Relaxed structures: Cmcm DyCl3(010) on R3m InGaZnO4(11-20)

3 cells of DyCl3(010) on 2 of InGaZnO4(11-20), with [10-1] along [2-201]; the film is strained by +1.3% and +1.2% in the plane and −0.9% along its normal. The learned potential PET-MAD placed the film on the substrate, for up to three pairs of terminations. DFT then relaxed up to 6 Å on each side of the interface, with the rest of the substrate held and the rest of the film rigid, and the same atoms of each slab alone.

The interface (72 Cl, 24 Dy, 22 Ga, 22 In, 88 O and 22 Zn atoms), relaxed in r2SCAN+rVV10:
250
Lattice="-3.822 8.5737 0 -11.4659 0 0 0 0 53.76" pbc="T T F"
O -13.31 4.18 6.673
O -7.577 4.18 6.673
O -13.363 7.833 6.702
O -7.63 7.833 6.702
O -11.153 2.14 6.783
O -5.42 2.14 6.783
O -9.683 5.733 6.815
O -3.95 5.733 6.815
In -9.531 3.436 6.93
In -3.798 3.436 6.93
Ga -13.57 6.018 6.944
Ga -7.837 6.018 6.944
Zn -11.1 0.28 7.042
Zn -5.367 0.28 7.042
O -8.553 2 8.343
O -2.82 2 8.343
In -12.398 3.05 8.344
In -6.665 3.05 8.344
O -10.439 8.067 8.311
O -4.706 8.067 8.311
Zn -12.371 8.566 8.325
Zn -6.638 8.566 8.325
Ga -10.542 6.088 8.425
Ga -4.809 6.088 8.425
O -12.428 6.097 8.488
O -6.695 6.097 8.488
O -10.586 4.138 8.657
O -4.853 4.138 8.657
O -13.33 8.072 10.037
O -7.597 8.072 10.037
O -11.488 1.94 10.073
O -5.755 1.94 10.073
In -9.554 2.963 10.1
In -3.821 2.963 10.1
O -7.678 4.095 10.067
O -1.945 4.095 10.067
Ga -13.383 6.053 10.104
Ga -7.65 6.053 10.104
O -9.55 6.177 10.082
O -3.817 6.177 10.082
Zn -15.267 8.552 10.093
Zn -9.534 8.552 10.093
Zn -8.599 0.006 11.729
Zn -2.866 0.006 11.729
O -8.599 1.974 11.729
O -2.866 1.974 11.729
In -12.421 3.033 11.729
In -6.688 3.033 11.729
O -10.51 4.107 11.729
O -4.777 4.107 11.729
O -12.421 6.074 11.729
Ga -10.51 6.055 11.729
O -6.688 6.074 11.729
Ga -4.777 6.055 11.729
O -10.51 8.024 11.729
O -4.777 8.024 11.729
Zn -11.466 0.006 13.384
Zn -5.733 0.006 13.384
O -11.466 1.974 13.384
O -5.733 1.974 13.384
In -9.555 3.033 13.384
In -3.822 3.033 13.384
O -7.644 4.107 13.384
O -1.911 4.107 13.384
Ga -13.377 6.055 13.384
O -9.555 6.074 13.384
Ga -7.644 6.055 13.384
O -3.822 6.074 13.384
O -13.377 8.024 13.384
O -7.644 8.024 13.384
Zn -8.599 0.006 15.039
Zn -2.866 0.006 15.039
O -8.599 1.974 15.039
O -2.866 1.974 15.039
In -12.421 3.033 15.039
In -6.688 3.033 15.039
O -10.51 4.107 15.039
O -4.777 4.107 15.039
O -12.421 6.074 15.039
Ga -10.51 6.055 15.039
O -6.688 6.074 15.039
Ga -4.777 6.055 15.039
O -10.51 8.024 15.039
O -4.777 8.024 15.039
Zn -11.466 0.006 16.694
Zn -5.733 0.006 16.694
O -11.466 1.974 16.694
O -5.733 1.974 16.694
In -9.555 3.033 16.694
In -3.822 3.033 16.694
O -7.644 4.107 16.694
O -1.911 4.107 16.694
Ga -13.377 6.055 16.694
O -9.555 6.074 16.694
Ga -7.644 6.055 16.694
O -3.822 6.074 16.694
O -13.377 8.024 16.694
O -7.644 8.024 16.694
Zn -8.599 0.006 18.349
Zn -2.866 0.006 18.349
O -8.599 1.974 18.349
O -2.866 1.974 18.349
In -12.421 3.033 18.349
In -6.688 3.033 18.349
O -10.51 4.107 18.349
O -4.777 4.107 18.349
O -12.421 6.074 18.349
Ga -10.51 6.055 18.349
O -6.688 6.074 18.349
Ga -4.777 6.055 18.349
O -10.51 8.024 18.349
O -4.777 8.024 18.349
O -11.49 1.942 20.004
O -5.756 1.946 20.013
In -9.553 2.958 19.982
In -3.822 2.961 19.978
O -7.679 4.092 20.012
O -1.946 4.097 20.009
Ga -7.653 6.05 19.97
Ga -13.387 6.057 19.975
O -9.551 6.181 19.994
O -3.821 6.174 20.001
O -13.335 8.07 20.042
O -7.601 8.064 20.038
Zn -15.271 8.557 19.991
Zn -9.538 8.561 19.984
O -10.572 4.143 21.422
O -4.833 4.132 21.439
O -12.437 6.087 21.593
Ga -10.55 6.086 21.645
O -6.691 6.058 21.579
Zn -2.817 0.012 21.73
O -2.822 2.008 21.747
In -12.397 3.062 21.717
In -6.668 3.063 21.736
Ga -4.809 6.079 21.662
Zn -8.569 0.015 21.757
O -8.553 2.018 21.76
O -10.465 8.064 21.754
O -4.722 8.054 21.765
Zn -5.398 0.28 23.014
Zn -11.153 0.278 23.064
Ga -13.581 6.02 23.138
Ga -7.836 6.008 23.114
In -9.539 3.44 23.167
In -3.796 3.418 23.157
O -9.68 5.737 23.248
O -5.434 2.136 23.294
O -11.164 2.151 23.256
O -3.959 5.731 23.285
O -7.652 7.822 23.302
O -13.305 4.187 23.401
O -7.571 4.186 23.447
O -13.392 7.837 23.353
Cl -7.802 0.581 25.697
Cl -0.326 0.498 25.764
Cl -4.028 0.624 25.861
Cl -9.795 3.289 26.302
Cl -13.605 6.393 26.378
Cl -9.766 6.419 26.439
Cl -5.988 6.412 26.445
Cl -5.925 3.302 26.452
Cl -2.173 3.275 26.488
Dy -9.77 0.525 27.464
Dy -5.963 0.599 27.61
Dy -2.16 0.559 27.68
Dy -7.867 4.85 27.674
Dy -11.696 4.852 27.666
Dy -4.065 4.855 27.747
Cl -11.628 2.125 28.785
Cl -7.93 2.149 28.78
Cl -4.013 7.541 28.831
Cl -11.721 7.568 28.797
Cl -4.069 2.156 28.92
Cl -7.895 7.563 28.876
Cl -9.795 4.836 29.509
Cl -13.57 4.851 29.548
Cl -5.995 4.858 29.567
Cl -9.789 0.56 31.542
Cl -5.967 0.56 31.542
Cl -2.145 0.56 31.542
Cl -11.7 3.28 32.26
Cl -7.878 3.28 32.26
Cl -4.056 3.28 32.26
Cl -11.7 6.414 32.26
Cl -7.878 6.414 32.26
Cl -4.056 6.414 32.26
Dy -11.7 0.56 33.387
Dy -7.878 0.56 33.387
Dy -4.056 0.56 33.387
Dy -13.611 4.847 33.518
Dy -9.79 4.847 33.518
Dy -5.968 4.847 33.518
Cl -9.789 2.128 34.645
Cl -5.967 2.128 34.645
Cl -2.145 2.128 34.645
Cl -13.611 7.567 34.645
Cl -9.789 7.567 34.645
Cl -5.967 7.567 34.645
Cl -11.7 4.848 35.362
Cl -7.878 4.848 35.362
Cl -4.056 4.848 35.362
Cl -11.7 0.56 37.39
Cl -7.878 0.56 37.39
Cl -4.056 0.56 37.39
Cl -9.789 3.28 38.107
Cl -5.968 3.28 38.107
Cl -2.145 3.28 38.107
Cl -13.611 6.414 38.107
Cl -9.79 6.414 38.107
Cl -5.968 6.414 38.107
Dy -9.789 0.56 39.234
Dy -5.967 0.56 39.234
Dy -2.145 0.56 39.234
Dy -11.7 4.847 39.365
Dy -7.878 4.847 39.365
Dy -4.056 4.847 39.365
Cl -11.7 2.128 40.492
Cl -7.878 2.128 40.492
Cl -4.056 2.128 40.492
Cl -11.7 7.567 40.493
Cl -7.878 7.567 40.493
Cl -4.056 7.567 40.493
Cl -13.611 4.848 41.21
Cl -9.789 4.848 41.21
Cl -5.967 4.848 41.21
Cl -9.789 0.561 43.212
Cl -5.967 0.561 43.212
Cl -2.145 0.561 43.212
Cl -11.699 3.281 43.952
Cl -7.877 3.281 43.952
Cl -4.055 3.281 43.952
Cl -11.699 6.415 43.952
Cl -7.877 6.415 43.952
Cl -4.055 6.415 43.952
Dy -11.702 0.561 45.046
Dy -7.88 0.561 45.046
Dy -4.058 0.561 45.046
Dy -13.611 4.848 45.231
Dy -9.789 4.848 45.231
Dy -5.967 4.848 45.231
Cl -9.788 2.111 46.352
Cl -5.966 2.111 46.352
Cl -2.144 2.111 46.352
Cl -13.611 7.584 46.351
Cl -9.789 7.584 46.351
Cl -5.967 7.584 46.351
Cl -11.7 4.848 47.062
Cl -7.878 4.848 47.062
Cl -4.056 4.848 47.062

The strained slab of Cmcm DyCl3(010) alone (72 Cl and 24 Dy atoms), relaxed in r2SCAN+rVV10:
96
Lattice="-3.822 8.5737 0 -11.4659 0 0 0 0 34.56" pbc="T T F"
Cl -11.7 0.549 6.601
Cl -7.877 0.549 6.601
Cl -4.056 0.549 6.601
Cl -9.789 3.282 7.314
Cl -5.967 3.282 7.315
Cl -2.145 3.282 7.315
Cl -13.611 6.39 7.314
Cl -9.789 6.39 7.314
Cl -5.967 6.39 7.314
Dy -5.967 0.549 8.432
Dy -2.145 0.549 8.432
Dy -9.789 0.55 8.431
Dy -11.7 4.836 8.608
Dy -7.878 4.836 8.608
Dy -4.056 4.837 8.608
Cl -11.7 2.119 9.703
Cl -7.878 2.12 9.703
Cl -4.056 2.119 9.703
Cl -11.7 7.553 9.703
Cl -7.878 7.552 9.704
Cl -4.055 7.553 9.703
Cl -13.611 4.837 10.448
Cl -9.789 4.836 10.448
Cl -5.967 4.837 10.448
Cl -9.791 0.55 12.447
Cl -5.969 0.55 12.447
Cl -2.147 0.55 12.447
Cl -11.703 3.271 13.164
Cl -7.881 3.271 13.164
Cl -4.059 3.271 13.164
Cl -11.703 6.405 13.164
Cl -7.881 6.405 13.164
Cl -4.059 6.405 13.164
Dy -11.702 0.551 14.291
Dy -7.88 0.551 14.291
Dy -4.058 0.551 14.291
Dy -13.614 4.838 14.423
Dy -9.792 4.838 14.423
Dy -5.97 4.838 14.423
Cl -9.791 2.118 15.549
Cl -5.969 2.118 15.549
Cl -2.147 2.118 15.549
Cl -13.613 7.558 15.55
Cl -9.791 7.558 15.55
Cl -5.969 7.558 15.55
Cl -11.703 4.838 16.267
Cl -7.881 4.838 16.267
Cl -4.059 4.838 16.267
Cl -11.702 0.55 18.294
Cl -7.88 0.55 18.294
Cl -4.058 0.55 18.294
Cl -9.792 3.271 19.012
Cl -5.97 3.271 19.012
Cl -2.148 3.271 19.012
Cl -13.614 6.405 19.012
Cl -9.792 6.405 19.012
Cl -5.97 6.405 19.012
Dy -9.791 0.551 20.139
Dy -5.969 0.551 20.139
Dy -2.147 0.551 20.139
Dy -11.703 4.838 20.27
Dy -7.881 4.838 20.27
Dy -4.059 4.838 20.27
Cl -11.702 2.118 21.397
Cl -7.88 2.118 21.397
Cl -4.058 2.118 21.397
Cl -11.702 7.558 21.398
Cl -7.88 7.558 21.398
Cl -4.058 7.558 21.398
Cl -13.614 4.838 22.115
Cl -9.792 4.838 22.115
Cl -5.97 4.838 22.115
Cl -9.791 0.551 24.116
Cl -5.969 0.551 24.116
Cl -2.148 0.551 24.116
Cl -11.702 3.271 24.857
Cl -7.88 3.271 24.857
Cl -4.058 3.271 24.857
Cl -11.701 6.405 24.857
Cl -7.879 6.405 24.857
Cl -4.057 6.405 24.857
Dy -11.704 0.552 25.95
Dy -7.882 0.552 25.95
Dy -4.061 0.552 25.95
Dy -13.614 4.838 26.136
Dy -9.792 4.838 26.136
Dy -5.97 4.838 26.136
Cl -9.791 2.101 27.257
Cl -5.969 2.101 27.257
Cl -2.147 2.101 27.257
Cl -13.613 7.575 27.256
Cl -9.791 7.575 27.256
Cl -5.969 7.575 27.256
Cl -11.702 4.839 27.967
Cl -7.88 4.839 27.967
Cl -4.058 4.839 27.967
